Relaxed surfaces of ZnSeCdSb2Sn (P3m1)

Miller indices refer to the conventional cell with roughly a = 4.4 Å, c = 10.7 Å. A slab's termination, or an adsorbate's site, needn't be the most stable one. Unless it was free, the lattice is the bulk crystal's, which may come from another functional.

A (0001) slab (1 Cd, 2 Sb, 1 Se, 1 Sn and 1 Zn atoms), relaxed in r2SCAN+rVV10 with the first 2 atoms held:
6
Lattice="4.4143 0 0 -2.2072 3.8229 0 0 0 22.2393" pbc="T T F"
Sb 2.207 1.274 11.222
Zn 0 0 11.734
Sb 0 2.549 7.128
Sn 2.207 1.274 8.414
Cd 0 2.549 13.862
Se 0 0 14.502

A (0001) slab (1 Cd, 2 Sb, 1 Se, 1 Sn and 1 Zn atoms), relaxed in r2SCAN+rVV10 with the first 2 atoms held:
6
Lattice="4.4143 0 0 -2.2072 3.8229 0 0 0 22.5649" pbc="T T F"
Sb 0 2.549 10.831
Sn 2.207 1.274 12.107
Se 0 0 7.315
Cd 0 2.549 7.747
Sb 2.207 1.274 14.944
Zn 0 0 14.998

A (10-10) slab (8 Cd, 16 Sb, 8 Se, 8 Sn and 8 Zn atoms), relaxed in r2SCAN+rVV10 with the first 16 atoms held:
48
Lattice="8.8287 0 0 0 10.7422 0 0 0 28.3974" pbc="T T F"
Cd 0 3.324 12.287
Cd 4.414 3.324 12.287
Sb 0 6.207 12.287
Sb 4.414 6.207 12.287
Sn 2.207 7.483 13.562
Sn 6.622 7.483 13.562
Sb 2.207 10.239 13.562
Sb 6.622 10.239 13.562
Zn 0 0.009 14.836
Zn 4.414 0.009 14.836
Se 0 2.566 14.836
Se 4.414 2.566 14.836
Cd 2.207 3.324 16.11
Cd 6.622 3.324 16.11
Sb 2.207 6.207 16.11
Sb 6.622 6.207 16.11
Se 8.816 2.823 7.094
Se 4.403 2.857 7.081
Zn 4.395 0.82 8.036
Sb 2.193 6.461 8.049
Sb 6.617 6.459 8.044
Zn 8.792 0.813 8.105
Cd 2.191 3.686 8.436
Cd 6.612 3.686 8.435
Sn 4.407 7.223 9.58
Sn 8.817 7.235 9.589
Sb 4.369 9.998 9.954
Sb 8.789 9.999 10.034
Zn 2.186 0.137 11.034
Zn 6.55 0.138 11.018
Se 2.206 2.623 10.987
Se 6.616 2.622 10.989
Sn 0.019 7.431 17.423
Sb 8.74 10.188 17.409
Sn 4.425 7.35 17.478
Sb 4.514 10.123 17.514
Zn 2.13 0.192 18.38
Se 6.761 2.441 18.64
Se 2.193 2.636 18.667
Zn 6.704 10.557 19
Cd 4.542 3.612 19.296
Cd 8.788 3.949 19.349
Sb 4.614 6.235 20.058
Sb 0.109 6.588 20.098
Sb 3.4 9.994 20.521
Sn 2.502 7.454 21.539
Sb 6.071 10.1 21.48
Sn 6.666 7.25 21.818

A (01-13) slab (5 Cd, 10 Sb, 5 Se, 5 Sn and 5 Zn atoms), relaxed in r2SCAN+rVV10 with the first 12 atoms held:
30
Lattice="4.4143 0 0 -2.2072 15.7139 0 0 0 26.9048" pbc="T T F"
Se 0 1.754 11.048
Cd 2.207 3.203 11.365
Sn 2.207 9.766 11.815
Sb 0 7.963 11.875
Sb 0 14.44 12.417
Zn 0 0.006 12.914
Se 2.207 4.544 13.661
Cd 0 5.993 13.979
Sn 0 12.556 14.428
Sb 2.207 10.754 14.488
Sb 0 1.516 15.03
Zn 2.207 2.796 15.527
Sb 0 8.574 7.281
Zn 2.207 9.62 8.136
Se 0 14.697 8.256
Cd 0 0.037 9.1
Sb 2.207 4.892 9.053
Sn 0 6.634 9.299
Sb 2.207 11.659 9.782
Zn 0 13.079 10.116
Se 0 7.288 16.327
Cd 2.207 8.759 16.624
Sb 0 13.66 17.041
Sn 2.207 15.484 17.191
Zn 0 5.25 17.642
Sb 2.207 3.97 17.88
Cd 0 11.244 18.457
Se 2.207 9.962 18.961
Sb 0 0.359 19.938
Sn 2.207 2.208 20.08

A (01-11) slab (4 Cd, 8 Sb, 4 Se, 4 Sn and 4 Zn atoms), relaxed in r2SCAN+rVV10 with the first 12 atoms held:
24
Lattice="4.4143 0 0 -2.2072 11.4022 0 0 0 26.3027" pbc="T T F"
Sb 0 0.38 10.792
Sb 0 7.557 10.943
Se 2.207 3.699 10.963
Sn 2.207 9.186 11.716
Zn 2.207 1.29 11.82
Cd 0 4.841 11.909
Sb 2.207 1.662 14.393
Sb 2.207 8.839 14.544
Se 0 4.981 14.565
Sn 0 10.468 15.317
Zn 0 2.572 15.422
Cd 2.207 6.123 15.511
Sb 2.207 6.646 6.941
Se 0 2.905 7.371
Sb 0 10.729 7.84
Zn 0 0.667 8.047
Sn 0 7.923 8.124
Cd 2.207 4.097 8.243
Sb 0 2.561 18.063
Sb 0 10.319 18.132
Se 2.207 6.166 18.205
Cd 0 7.599 18.282
Zn 2.207 3.73 18.436
Sn 0 0.122 19.571
